Relaxed crystal structures

ScBO (R-3m), relaxed in r2SCAN+rVV10:
{"group": "R-3m", "cell": {"a": 3.231, "c": 21.533}, "sites": [["Sc", "6c", 0, 0, 0.0929], ["O", "6c", 0, 0, 0.2078], ["B", "6c", 0, 0, 0.3346]]}

ScBO (P-3m1), relaxed in r2SCAN+rVV10:
{"group": "P-3m1", "cell": {"a": 3.16, "c": 8.247}, "sites": [["Sc", "2c", 0, 0, 0.2411], ["O", "2d", "1/3", "2/3", 0.3368], ["B", "2d", "1/3", "2/3", -0.0025]]}

KSc2B2O2 (R-3m), relaxed in r2SCAN+rVV10:
{"group": "R-3m", "cell": {"a": 3.155, "c": 29.198}, "sites": [["K", "3b", 0, 0, 0.5], ["Sc", "6c", 0, 0, 0.0621], ["O", "6c", 0, 0, 0.2335], ["B", "6c", 0, 0, 0.335]]}

CsSc4B6O2 (R-3m), relaxed in r2SCAN+rVV10:
{"group": "R-3m", "cell": {"a": 3.186, "c": 52.203}, "sites": [["Cs", "3b", 0, 0, 0.5], ["Sc", "6c", 0, 0, 0.0337], ["Sc", "6c", 0, 0, 0.1019], ["O", "6c", 0, 0, 0.2114], ["B", "6c", 0, 0, 0.3333], ["B", "6c", 0, 0, 0.2672], ["B", "6c", 0, 0, 0.4007]]}

RbSc4B6O2 (R-3m), relaxed in r2SCAN+rVV10:
{"group": "R-3m", "cell": {"a": 3.159, "c": 51.141}, "sites": [["Rb", "3b", 0, 0, 0.5], ["Sc", "6c", 0, 0, 0.0345], ["Sc", "6c", 0, 0, 0.104], ["O", "6c", 0, 0, 0.2081], ["B", "6c", 0, 0, 0.3333], ["B", "6c", 0, 0, 0.2656], ["B", "6c", 0, 0, 0.4023]]}

RbSc4TiB8O2 (R-3m), relaxed in r2SCAN+rVV10:
{"group": "R-3m", "cell": {"a": 3.126, "c": 60.964}, "sites": [["Rb", "3b", 0, 0, 0.5], ["Ti", "3a", 0, 0, 0], ["Sc", "6c", 0, 0, 0.0553], ["Sc", "6c", 0, 0, 0.1138], ["O", "6c", 0, 0, 0.2015], ["B", "6c", 0, 0, 0.3072], ["B", "6c", 0, 0, 0.3594], ["B", "6c", 0, 0, 0.2499], ["B", "6c", 0, 0, 0.4178]]}

CsKSc8Ti2B16O4 (P2/m), relaxed in r2SCAN+rVV10:
{"group": "P2/m", "cell": {"a": 5.416, "b": 3.133, "c": 20.496, "beta": 95.3}, "sites": [["K", "1g", 0.5, 0, 0.5], ["Cs", "1f", 0, 0.5, 0.5], ["Ti", "1a", 0, 0, 0], ["Ti", "1e", 0.5, 0.5, 0], ["Sc", "2m", 0.0577, 0, 0.165], ["Sc", "2n", 0.5578, 0.5, 0.1651], ["Sc", "2m", 0.1201, 0, 0.3402], ["Sc", "2n", 0.6178, 0.5, 0.3399], ["B", "2m", 0.3605, 0, 0.0778], ["B", "2m", 0.694, 0, 0.0779], ["B", "2n", 0.8606, 0.5, 0.0778], ["B", "2n", 0.1938, 0.5, 0.0779], ["B", "2m", 0.754, 0, 0.2489], ["B", "2n", 0.2536, 0.5, 0.2494], ["B", "2m", 0.4212, 0, 0.252], ["B", "2n", 0.9218, 0.5, 0.2523], ["O", "2m", 0.7997, 0, 0.3919], ["O", "2n", 0.3085, 0.5, 0.3948]]}

RbSc4TaB8O2 (R-3m), relaxed in r2SCAN+rVV10:
{"group": "R-3m", "cell": {"a": 3.128, "c": 61.196}, "sites": [["Rb", "3b", 0, 0, 0.5], ["Ta", "3a", 0, 0, 0], ["Sc", "6c", 0, 0, 0.0557], ["Sc", "6c", 0, 0, 0.1141], ["O", "6c", 0, 0, 0.2014], ["B", "6c", 0, 0, 0.3061], ["B", "6c", 0, 0, 0.3606], ["B", "6c", 0, 0, 0.2495], ["B", "6c", 0, 0, 0.4181]]}

RbSc7Ta2B16O2 (R-3m), relaxed in r2SCAN+rVV10:
{"group": "R-3m", "cell": {"a": 3.117, "c": 103.194}, "sites": [["Rb", "3b", 0, 0, 0.5], ["Sc", "3a", 0, 0, 0], ["Sc", "6c", 0, 0, 0.0342], ["Sc", "6c", 0, 0, 0.0684], ["Ta", "6c", 0, 0, 0.1014], ["Sc", "6c", 0, 0, 0.1353], ["O", "6c", 0, 0, 0.1871], ["B", "6c", 0, 0, 0.3163], ["B", "6c", 0, 0, 0.3504], ["B", "6c", 0, 0, 0.2821], ["B", "6c", 0, 0, 0.3845], ["B", "6c", 0, 0, 0.2482], ["B", "6c", 0, 0, 0.4186], ["B", "6c", 0, 0, 0.216], ["B", "6c", 0, 0, 0.4513]]}

RbSc7Ta2B16O2 (P2/m), relaxed in r2SCAN+rVV10:
{"group": "P2/m", "cell": {"a": 5.412, "b": 3.12, "c": 34.157, "beta": 93.02}, "sites": [["Rb", "1g", 0.5, 0, 0.5], ["Rb", "1f", 0, 0.5, 0.5], ["Sc", "1a", 0, 0, 0], ["Sc", "1e", 0.5, 0.5, 0], ["Ta", "2m", 0.0338, 0, 0.1015], ["Sc", "2n", 0.5337, 0.5, 0.1012], ["Sc", "2m", 0.0665, 0, 0.1997], ["Ta", "2n", 0.5663, 0.5, 0.1993], ["Sc", "2m", 0.1, 0, 0.3011], ["Sc", "2n", 0.6004, 0.5, 0.3013], ["Sc", "2m", 0.135, 0, 0.4057], ["Sc", "2n", 0.6351, 0.5, 0.4055], ["O", "2m", 0.8124, 0, 0.4378], ["O", "2n", 0.3123, 0.5, 0.4378], ["B", "2m", 0.3484, 0, 0.0517], ["B", "2m", 0.686, 0, 0.0517], ["B", "2n", 0.8528, 0.5, 0.0515], ["B", "2n", 0.1816, 0.5, 0.0515], ["B", "2m", 0.3842, 0, 0.1501], ["B", "2m", 0.7157, 0, 0.1501], ["B", "2n", 0.8843, 0.5, 0.1507], ["B", "2n", 0.216, 0.5, 0.1508], ["B", "2m", 0.4189, 0, 0.2493], ["B", "2m", 0.747, 0, 0.2494], ["B", "2n", 0.9138, 0.5, 0.2492], ["B", "2n", 0.2521, 0.5, 0.2492], ["B", "2m", 0.7839, 0, 0.3513], ["B", "2n", 0.2834, 0.5, 0.3513], ["B", "2m", 0.4506, 0, 0.3532], ["B", "2n", 0.9511, 0.5, 0.3531]]}

RbSc7Ta2B16O2 (P-6m2), relaxed in r2SCAN+rVV10:
{"group": "P-6m2", "cell": {"a": 3.118, "c": 34.294}, "sites": [["Rb", "1f", "2/3", "1/3", 0.5], ["Sc", "1a", 0, 0, 0], ["Sc", "2g", 0, 0, 0.1029], ["Ta", "2g", 0, 0, 0.2024], ["Sc", "2g", 0, 0, 0.3021], ["Sc", "2g", 0, 0, 0.4062], ["O", "2h", "1/3", "2/3", 0.4383], ["B", "2h", "1/3", "2/3", 0.0513], ["B", "2i", "2/3", "1/3", 0.0513], ["B", "2h", "1/3", "2/3", 0.1537], ["B", "2i", "2/3", "1/3", 0.1537], ["B", "2h", "1/3", "2/3", 0.251], ["B", "2i", "2/3", "1/3", 0.251], ["B", "2h", "1/3", "2/3", 0.3523], ["B", "2i", "2/3", "1/3", 0.3539]]}
